Relaxed structures from a DFT study of Si on Ga's site at the threading mixed (a+c) dislocation in GaN (P63mc)

They can include metastable forms and reference structures, such as a clean host or a free molecule. Learned potentials proposed many of the starting structures, and made any amorphous part.

The defect in the dipole's cell (Ga335N336Si, charge +1), relaxed in r2SCAN:
672
Lattice="19.2073 -19.3712 2.4399 18.9034 19.3712 -3.2153 0 0 10.3674" pbc="T T T"
N 16.953 11.999 -1.871
N 21.712 9.215 -1.779
N 20.169 11.987 -1.761
N 23.338 11.995 -1.796
N 15.476 14.849 -1.816
N 18.725 14.773 -1.661
Ga 13.678 10.165 -1.555
N 21.92 14.763 -1.639
Ga 28.038 7.459 -1.499
Ga 26.45 10.165 -1.371
N 20.626 17.537 -1.432
N 17.447 17.578 -1.445
Ga 16.894 10.12 -1.28
Ga 15.338 12.949 -1.322
Ga 24.914 7.425 -1.203
Ga 20.115 10.135 -1.153
Ga 23.3 10.159 -1.182
Ga 24.938 12.916 -1.188
Ga 26.631 4.718 -1.13
Ga 18.549 7.351 -1.144
Ga 21.759 7.389 -1.089
Ga 18.573 12.901 -1.132
Ga 21.775 12.907 -1.093
Ga 17.153 15.701 -1.003
Ga 20.339 4.613 -0.915
Ga 23.517 4.648 -0.941
Ga 20.359 15.672 -0.94
Ga 28.591 2.094 -0.803
Ga 25.456 1.913 -0.695
Ga 19.083 18.45 -0.712
Ga 35.337 0.968 -0.624
Ga 32.193 1.266 -0.624
Ga 19.142 1.822 -0.624
Ga 22.301 1.865 -0.633
Ga 30.31 -0.51 -0.502
N 32.629 4.818 -0.489
Ga 24.219 -0.891 -0.324
Ga 27.358 -0.809 -0.343
N 7.077 4.64 -0.28
Ga 12.85 0.538 -0.129
Ga 34.204 3.775 -0.129
N 10.351 4.575 -0.114
N 8.861 7.396 -0.064
Ga 26.213 -3.635 0.021
Ga 9.881 0.84 0.028
Ga 6.731 0.91 0.038
N 31.315 -4.391 0.117
Ga 3.567 0.916 0.052
N 10.524 10.209 0.096
Ga 29.49 -3.567 0.238
N 12.119 7.325 0.217
Ga 16.793 -3.798 0.319
Ga 5.444 3.693 0.265
Ga 8.653 3.663 0.33
N 29.593 4.804 0.273
N 13.717 4.409 0.401
N 27.996 7.465 0.442
N 13.723 10.183 0.418
Ga 7.211 6.467 0.455
Ga 11.926 3.575 0.555
Ga 10.429 6.413 0.638
N 15.33 7.285 0.588
N 26.412 10.18 0.573
N 15.374 12.975 0.646
Ga 31.275 -6.293 0.723
N 12.204 -4.771 0.728
Ga 31.238 4.091 0.686
N 24.899 7.416 0.743
N 16.918 10.127 0.686
Ga 15.399 -6.582 0.84
N 26.615 4.688 0.812
N 18.568 7.332 0.819
N 20.116 10.137 0.805
N 23.281 10.166 0.768
N 18.572 12.922 0.829
N 24.896 12.944 0.761
N 10.648 -7.441 0.887
N 17.133 4.504 0.926
Ga 29.619 6.608 0.908
N 21.764 7.375 0.866
Ga 12.082 9.205 0.863
N 21.75 12.929 0.861
N 33.477 -1.649 0.987
N 20.369 4.581 1.045
N 23.534 4.621 1.01
Ga 13.674 6.289 1.015
N 17.13 15.736 0.959
N 20.322 15.707 1.017
Ga 13.848 -9.261 1.087
N 28.649 2.011 1.146
Ga 28.021 9.274 1.066
Ga 13.696 12.056 1.069
N 7.552 -7.388 1.234
Ga 13.846 -4.056 1.189
Ga 33.124 -3.534 1.236
Ga 15.278 9.175 1.185
N 19.038 18.496 1.242
Ga 12.277 -6.58 1.339
N 9.226 -4.669 1.266
N 35.346 1.036 1.336
N 32.224 1.352 1.312
N 19.171 1.778 1.335
N 22.336 1.833 1.324
N 25.498 1.874 1.262
Ga 26.506 6.532 1.314
Ga 24.88 9.25 1.34
Ga 16.933 11.984 1.346
N 30.293 -0.53 1.421
N 16.013 1.633 1.351
Ga 28.212 3.839 1.409
Ga 16.954 6.4 1.401
Ga 18.511 9.201 1.4
Ga 23.34 11.993 1.437
Ga 15.45 14.802 1.396
Ga 10.695 -9.239 1.506
N 6.158 -4.608 1.492
Ga 20.192 6.451 1.545
Ga 23.374 6.48 1.516
Ga 21.717 9.227 1.451
Ga 20.157 11.979 1.465
N 11.2 -1.986 1.561
N 24.247 -0.925 1.631
N 27.375 -0.853 1.606
Ga 15.611 3.507 1.587
Ga 18.701 14.749 1.56
Ga 21.902 14.747 1.59
N 8.056 -1.852 1.68
N 14.761 -1.371 1.702
N 17.905 -1.06 1.723
N 21.085 -0.967 1.662
Ga 35.139 -0.853 1.74
Ga 18.815 3.652 1.742
Ga 25.145 3.734 1.677
Ga 9.165 -6.505 1.78
Ga 10.829 -3.823 1.849
N 4.893 -1.833 1.757
N 12.833 0.569 1.801
Ga 22.002 3.698 1.766
N 34.129 3.876 1.798
Ga 17.426 17.541 1.78
Ga 20.6 17.513 1.795
N 23.036 -3.713 1.944
Ga 32.111 -0.581 1.867
N 19.877 -3.751 2.021
N 26.243 -3.674 1.982
N 3.589 0.942 2.008
N 6.754 0.938 1.993
N 9.896 0.881 1.98
Ga 23.968 0.949 2.043
Ga 27.15 1.033 1.977
Ga 30.344 1.462 2.008
N 23.067 -14.727 2.128
Ga 7.765 -3.71 2.131
Ga 17.672 0.828 2.103
Ga 20.807 0.909 2.077
Ga 33.839 2.021 2.124
N 19.902 -14.722 2.202
N 21.626 -6.488 2.191
N 24.818 -6.46 2.171
N 29.509 -3.56 2.18
Ga 14.655 0.575 2.247
N 5.466 3.718 2.223
N 21.631 -11.981 2.277
N 24.827 -11.97 2.255
N 23.27 -9.226 2.264
N 26.487 -9.198 2.32
N 28.058 -6.4 2.321
N 16.773 -3.884 2.256
Ga 4.629 -3.692 2.251
Ga 29.04 -1.672 2.339
N 8.683 3.698 2.293
N 16.808 -14.648 2.41
N 18.482 -11.965 2.447
N 20.097 -9.246 2.366
N 18.477 -6.538 2.377
Ga 19.557 -1.884 2.439
Ga 22.718 -1.841 2.382
Ga 25.88 -1.792 2.374
Ga 12.875 -1.396 2.403
Ga 9.703 -1.004 2.383
Ga 6.519 -0.932 2.449
N 7.232 6.487 2.415
Ga 19.607 -18.454 2.529
Ga 16.392 -2.036 2.532
Ga 3.346 -0.925 2.488
N 11.959 3.597 2.513
N 31.088 3.762 2.504
N 16.943 -9.253 2.628
N 10.464 6.431 2.605
Ga 21.48 -15.687 2.731
N 31.342 -6.289 2.701
Ga 21.494 -4.622 2.69
Ga 24.67 -4.585 2.665
Ga 11.562 1.7 2.712
Ga 2.043 1.845 2.738
Ga 5.211 1.848 2.712
Ga 8.384 1.817 2.723
N 15.358 -11.923 2.77
Ga 23.24 -7.371 2.845
N 15.342 -6.561 2.778
Ga 27.926 -4.499 2.79
N 29.561 6.53 2.847
N 12.118 9.2 2.836
Ga 18.354 -15.68 2.857
Ga 23.226 -12.909 2.858
Ga 21.701 -10.153 2.944
Ga 24.876 -10.127 2.913
Ga 26.443 -7.328 2.899
Ga 18.391 -4.681 2.86
Ga 7.099 4.613 2.942
Ga 32.679 4.683 2.883
Ga 20.071 -12.919 2.954
Ga 28.085 -10.114 3.035
N 13.793 -9.241 3.026
Ga 20.092 -7.407 2.955
N 13.728 -3.784 3.008
N 13.736 6.299 2.993
N 27.976 9.238 3.007
N 13.718 12.071 3.042
Ga 18.56 -10.157 3.129
Ga 29.679 -7.273 3.136
Ga 10.359 4.531 3.099
Ga 16.959 -12.879 3.206
N 12.22 -11.9 3.22
Ga 16.973 -7.434 3.242
N 33.116 -3.522 3.194
Ga 8.851 7.379 3.153
N 15.308 9.175 3.157
N 12.216 -6.53 3.278
Ga 15.32 -4.72 3.333
N 28.112 3.749 3.348
N 26.453 6.486 3.258
N 24.854 9.231 3.286
Ga 10.49 10.194 3.308
N 16.952 12.002 3.313
N 10.644 -9.213 3.448
Ga 31.366 -4.427 3.354
N 16.98 6.38 3.367
Ga 12.08 7.299 3.427
N 18.525 9.198 3.362
N 21.711 9.217 3.405
N 20.167 11.99 3.423
N 23.337 11.996 3.388
N 15.474 14.857 3.369
Ga 15.426 -10.127 3.466
N 15.541 3.52 3.523
Ga 29.721 4.732 3.527
N 20.182 6.428 3.503
N 23.341 6.448 3.467
N 18.721 14.781 3.523
N 21.918 14.766 3.545
Ga 13.86 -12.776 3.606
N 25.078 3.68 3.625
Ga 13.758 4.419 3.638
Ga 13.679 10.166 3.628
Ga 13.842 -7.439 3.679
N 9.107 -6.467 3.723
N 35.102 -0.804 3.694
N 18.771 3.621 3.701
N 21.951 3.655 3.72
Ga 28.045 7.446 3.682
N 17.439 17.597 3.742
N 10.735 -3.742 3.784
N 32.085 -0.555 3.805
Ga 15.296 7.291 3.798
Ga 26.452 10.161 3.813
N 20.622 17.542 3.752
Ga 12.273 -10.102 3.886
N 27.082 0.974 3.939
N 30.277 1.354 3.947
Ga 16.893 10.122 3.904
Ga 15.337 12.954 3.862
Ga 12.35 -4.726 3.974
N 20.754 0.859 4.03
N 23.906 0.895 3.998
Ga 18.548 7.352 4.039
Ga 24.914 7.425 3.981
Ga 20.114 10.136 4.031
Ga 23.3 10.16 4.001
Ga 24.938 12.915 3.996
Ga 10.71 -7.416 4.132
N 7.7 -3.662 4.077
N 17.623 0.787 4.053
N 33.828 2.112 4.086
Ga 17.085 4.556 4.138
Ga 26.623 4.717 4.055
Ga 21.758 7.39 4.095
Ga 18.572 12.906 4.051
Ga 21.774 12.909 4.091
N 4.578 -3.653 4.202
Ga 33.463 -1.725 4.206
N 14.617 0.547 4.18
Ga 23.513 4.648 4.242
Ga 17.15 15.713 4.181
Ga 20.358 15.675 4.244
N 22.667 -1.893 4.337
N 25.833 -1.849 4.33
N 28.968 -1.76 4.295
N 12.823 -1.327 4.339
N 9.644 -0.953 4.342
Ga 20.337 4.614 4.268
N 19.506 -1.94 4.394
N 3.293 -0.883 4.442
N 6.46 -0.886 4.405
Ga 28.579 2.087 4.376
N 19.623 -18.419 4.486
Ga 7.576 -7.387 4.476
Ga 9.254 -4.692 4.509
N 16.389 -2.116 4.484
Ga 32.18 1.28 4.542
Ga 22.3 1.865 4.55
Ga 25.454 1.912 4.484
Ga 19.081 18.457 4.473
N 21.444 -4.665 4.642
N 24.642 -4.62 4.625
Ga 35.321 0.984 4.557
Ga 15.988 1.71 4.573
Ga 19.141 1.822 4.559
N 21.488 -15.662 4.685
Ga 6.151 -4.623 4.728
Ga 30.313 -0.525 4.656
N 11.499 1.782 4.67
N 1.988 1.887 4.692
N 5.162 1.889 4.667
N 8.342 1.864 4.68
N 18.336 -15.645 4.808
N 23.231 -12.893 4.812
N 23.219 -7.388 4.8
N 18.313 -4.742 4.805
N 27.918 -4.55 4.761
Ga 11.148 -2.071 4.794
Ga 27.357 -0.812 4.839
N 32.56 4.767 4.821
N 20.055 -12.905 4.903
N 21.683 -10.153 4.895
N 24.88 -10.124 4.871
N 20.045 -7.431 4.903
N 26.447 -7.344 4.862
Ga 8.024 -1.884 4.907
Ga 14.733 -1.286 4.939
Ga 17.884 -0.998 4.944
Ga 21.058 -0.928 4.888
Ga 24.218 -0.891 4.86
N 7.074 4.639 4.904
N 28.11 -10.112 5.001
Ga 4.865 -1.855 4.985
N 16.913 -12.867 5.147
N 18.518 -10.164 5.074
N 29.716 -7.287 5.11
Ga 12.849 0.539 5.054
Ga 34.152 3.793 5.103
N 10.35 4.575 5.07
N 8.86 7.395 5.12
N 16.901 -7.472 5.185
Ga 23.01 -3.679 5.171
Ga 26.212 -3.636 5.203
Ga 9.88 0.84 5.212
Ga 3.564 0.917 5.236
Ga 6.73 0.91 5.221
Ga 18.091 -17.511 5.253
N 15.201 -4.813 5.271
N 31.313 -4.387 5.3
Ga 19.862 -3.711 5.254
N 10.523 10.208 5.28
Ga 19.952 -14.758 5.44
Ga 23.105 -14.754 5.358
N 15.362 -10.163 5.406
Ga 21.625 -6.462 5.424
Ga 24.801 -6.434 5.397
Ga 29.486 -3.567 5.42
Ga 5.44 3.693 5.449
N 12.118 7.325 5.401
N 13.776 -12.851 5.54
Ga 21.664 -11.991 5.511
Ga 24.84 -11.979 5.48
Ga 23.277 -9.216 5.494
Ga 26.474 -9.194 5.542
Ga 28.021 -6.383 5.539
Ga 16.793 -3.799 5.503
Ga 8.652 3.663 5.514
N 29.594 4.745 5.48
Ga 16.849 -14.714 5.641
Ga 20.123 -9.237 5.603
N 13.767 -7.481 5.618
Ga 18.497 -6.508 5.618
N 13.716 4.408 5.584
Ga 7.21 6.467 5.638
N 27.998 7.451 5.62
N 13.722 10.182 5.601
Ga 18.535 -11.985 5.687
Ga 11.926 3.575 5.739
N 12.21 -10.145 5.826
Ga 10.428 6.412 5.822
N 15.33 7.285 5.771
N 26.415 10.175 5.757
N 15.374 12.975 5.829
Ga 16.99 -9.263 5.873
Ga 31.275 -6.291 5.906
N 12.204 -4.772 5.912
Ga 31.219 3.989 5.925
N 24.9 7.415 5.927
N 16.917 10.127 5.87
N 24.898 12.942 5.945
Ga 15.409 -11.971 6.014
Ga 15.399 -6.584 6.023
N 26.603 4.684 5.998
N 18.568 7.332 6.003
N 21.764 7.375 6.049
Ga 12.082 9.205 6.047
N 20.117 10.137 5.989
N 23.282 10.166 5.952
N 18.572 12.922 6.012
N 21.751 12.929 6.045
N 10.646 -7.441 6.071
N 17.132 4.504 6.109
Ga 29.618 6.575 6.074
N 17.132 15.734 6.141
N 33.478 -1.631 6.174
N 20.367 4.581 6.229
N 23.528 4.621 6.194
Ga 13.674 6.288 6.198
Ga 28.024 9.263 6.247
N 20.323 15.706 6.2
Ga 13.848 -9.265 6.267
N 28.631 1.994 6.333
Ga 13.696 12.054 6.252
N 7.552 -7.39 6.419
N 9.225 -4.668 6.449
Ga 13.846 -4.058 6.373
Ga 33.122 -3.526 6.421
N 25.491 1.872 6.444
Ga 15.278 9.175 6.369
N 19.04 18.495 6.426
Ga 12.285 -11.935 6.465
Ga 12.276 -6.581 6.523
N 35.3 1.089 6.526
N 32.157 1.429 6.487
N 16.013 1.633 6.535
N 19.17 1.778 6.519
N 22.334 1.832 6.508
Ga 26.506 6.53 6.498
Ga 24.881 9.248 6.523
Ga 16.934 11.984 6.53
N 30.3 -0.574 6.592
Ga 28.193 3.826 6.591
Ga 16.954 6.4 6.585
Ga 18.511 9.201 6.583
Ga 21.717 9.226 6.635
Ga 20.157 11.979 6.648
Ga 23.34 11.992 6.621
Ga 15.451 14.801 6.579
Ga 10.694 -9.24 6.691
N 6.157 -4.608 6.676
N 11.199 -1.986 6.745
Ga 20.191 6.451 6.729
Ga 23.373 6.48 6.7
Ga 18.703 14.747 6.743
N 21.084 -0.968 6.846
N 24.247 -0.927 6.815
N 27.377 -0.858 6.792
Ga 15.611 3.506 6.771
Ga 21.903 14.746 6.774
N 8.055 -1.851 6.864
N 4.891 -1.832 6.941
N 14.761 -1.372 6.886
N 17.905 -1.061 6.906
Ga 35.133 -0.826 6.926
Ga 18.813 3.651 6.926
Ga 25.136 3.732 6.862
Ga 9.164 -6.505 6.964
Ga 10.829 -3.823 7.033
N 12.833 0.569 6.984
Ga 21.999 3.698 6.95
Ga 17.43 17.535 6.963
Ga 20.602 17.511 6.979
N 23.035 -3.714 7.128
Ga 32.117 -0.577 7.052
N 33.998 3.987 7.143
N 18.033 -17.457 7.208
N 19.876 -3.753 7.205
N 26.242 -3.677 7.165
N 3.583 0.944 7.191
N 6.752 0.939 7.176
N 9.895 0.881 7.164
Ga 23.963 0.947 7.227
Ga 27.128 1.023 7.168
Ga 30.267 1.327 7.17
N 23.061 -14.727 7.313
Ga 7.765 -3.71 7.315
Ga 17.671 0.827 7.287
Ga 20.806 0.908 7.26
Ga 33.784 2.058 7.338
N 19.887 -14.723 7.39
N 24.825 -11.971 7.438
N 23.269 -9.227 7.448
N 21.624 -6.489 7.375
N 24.817 -6.462 7.355
N 16.772 -3.886 7.44
Ga 4.629 -3.692 7.434
N 29.506 -3.57 7.364
Ga 14.654 0.575 7.431
N 5.46 3.719 7.406
N 21.627 -11.982 7.462
N 26.486 -9.2 7.504
N 28.057 -6.404 7.504
Ga 29.034 -1.693 7.533
N 8.681 3.698 7.476
N 16.76 -14.663 7.602
N 18.474 -11.969 7.63
N 20.093 -9.248 7.55
N 18.474 -6.541 7.561
Ga 19.556 -1.886 7.623
Ga 22.717 -1.842 7.566
Ga 25.878 -1.797 7.558
Ga 12.874 -1.396 7.587
Ga 9.703 -1.004 7.566
Ga 6.518 -0.932 7.632
N 7.231 6.487 7.598
Ga 19.601 -18.452 7.713
Ga 16.391 -2.037 7.716
Ga 3.345 -0.924 7.672
N 11.958 3.596 7.697
N 16.937 -9.261 7.815
Ga 24.668 -4.587 7.849
N 31.216 3.981 7.776
N 10.463 6.431 7.788
Ga 21.47 -15.687 7.915
N 31.342 -6.291 7.884
Ga 21.493 -4.623 7.874
Ga 11.562 1.7 7.895
Ga 2.037 1.846 7.923
Ga 5.208 1.849 7.896
Ga 8.383 1.817 7.907
Ga 18.329 -15.68 8.035
Ga 23.223 -12.91 8.041
N 15.33 -11.946 7.961
Ga 23.238 -7.372 8.029
N 15.341 -6.564 7.962
Ga 18.39 -4.684 8.044
Ga 27.923 -4.506 7.975
N 29.546 6.557 8.011
N 12.118 9.199 8.02
Ga 20.065 -12.92 8.138
Ga 21.699 -10.154 8.128
Ga 24.875 -10.128 8.097
Ga 20.091 -7.409 8.139
Ga 26.441 -7.331 8.083
Ga 7.096 4.613 8.126
Si 32.657 4.782 8.089
Ga 28.085 -10.114 8.219
N 13.789 -9.244 8.207
N 13.728 -3.786 8.192
N 13.736 6.299 8.176
N 27.974 9.245 8.189
N 13.718 12.069 8.226
Ga 18.557 -10.16 8.313
Ga 29.678 -7.274 8.32
Ga 10.358 4.531 8.282
Ga 8.851 7.379 8.337
N 15.308 9.174 8.341
Ga 16.945 -12.88 8.378
N 12.225 -11.914 8.417
Ga 16.97 -7.439 8.426
N 33.116 -3.521 8.376
N 26.455 6.488 8.443
N 12.215 -6.532 8.462
Ga 15.319 -4.722 8.516
Ga 31.368 -4.432 8.54
N 28.134 3.755 8.526
N 18.525 9.197 8.545
N 24.855 9.231 8.47
Ga 10.489 10.193 8.492
Ga 15.414 -10.142 8.642
N 10.644 -9.218 8.632
N 16.98 6.38 8.551
Ga 12.08 7.298 8.611
N 15.542 3.52 8.707
Ga 29.705 4.784 8.714
N 20.183 6.427 8.686
N 23.342 6.447 8.651
Ga 13.839 -12.829 8.799
N 25.085 3.681 8.809
Ga 13.759 4.419 8.822
Ga 13.841 -7.443 8.861
N 9.108 -6.469 8.907
N 35.107 -0.807 8.874
N 18.772 3.621 8.885
N 21.955 3.655 8.904
N 10.735 -3.743 8.968
N 32.085 -0.554 8.981
Ga 15.297 7.291 8.982
Ga 12.272 -10.111 9.064
N 27.088 0.981 9.125
N 30.288 1.369 9.109
Ga 12.35 -4.728 9.157
N 17.623 0.787 9.236
N 20.755 0.859 9.214
N 23.909 0.896 9.183
Ga 10.71 -7.42 9.315
N 7.7 -3.663 9.261
N 33.84 2.088 9.271
Ga 17.086 4.555 9.322
N 4.579 -3.655 9.386
Ga 33.464 -1.725 9.391
N 14.618 0.547 9.364
N 22.668 -1.893 9.52
N 25.834 -1.847 9.512
N 28.974 -1.753 9.483
N 12.823 -1.327 9.523
N 9.644 -0.954 9.526
N 19.506 -1.94 9.578
N 3.294 -0.883 9.626
N 6.461 -0.886 9.588
N 19.607 -18.409 9.671
Ga 7.578 -7.39 9.658
Ga 9.254 -4.693 9.693
N 16.39 -2.115 9.667
N 21.444 -4.664 9.826
N 24.643 -4.62 9.809
Ga 15.988 1.71 9.757
N 21.474 -15.66 9.869
Ga 6.152 -4.625 9.911
N 27.92 -4.548 9.945
N 11.499 1.782 9.853
N 1.992 1.886 9.875
N 5.165 1.889 9.85
N 8.343 1.864 9.864
N 18.295 -15.631 9.989
N 23.229 -12.893 9.995
N 23.219 -7.388 9.984
N 26.447 -7.344 10.046
N 18.314 -4.742 9.989
Ga 11.148 -2.072 9.978
N 20.052 -12.904 10.086
N 21.682 -10.153 10.079
N 24.88 -10.124 10.055
N 20.045 -7.43 10.086
Ga 8.025 -1.885 10.091
Ga 14.734 -1.286 10.123
Ga 17.884 -0.997 10.128
Ga 21.059 -0.928 10.072
N 28.109 -10.113 10.185
Ga 4.866 -1.856 10.169
N 16.912 -12.85 10.32
N 18.518 -10.16 10.258
N 29.716 -7.288 10.294
Ga 18.075 -17.498 10.441
N 16.899 -7.472 10.368
Ga 19.862 -3.711 10.438
Ga 23.011 -3.679 10.355
Ga 23.099 -14.754 10.541
N 15.202 -4.812 10.454
Ga 19.938 -14.756 10.621
N 15.352 -10.166 10.584
Ga 21.625 -6.461 10.607
Ga 24.801 -6.433 10.581
Ga 21.663 -11.991 10.695
Ga 24.839 -11.979 10.664
Ga 23.277 -9.216 10.678
Ga 26.474 -9.194 10.726
Ga 28.022 -6.383 10.724
Ga 16.841 -14.68 10.846
N 13.791 -12.919 10.785
Ga 20.124 -9.235 10.787
N 13.768 -7.48 10.802
Ga 18.497 -6.509 10.801
Ga 18.537 -11.979 10.871
N 12.218 -10.146 11.004
Ga 16.987 -9.263 11.054
Ga 15.428 -11.958 11.205
Ga 12.261 -11.923 11.655
N 18.04 -17.455 12.393
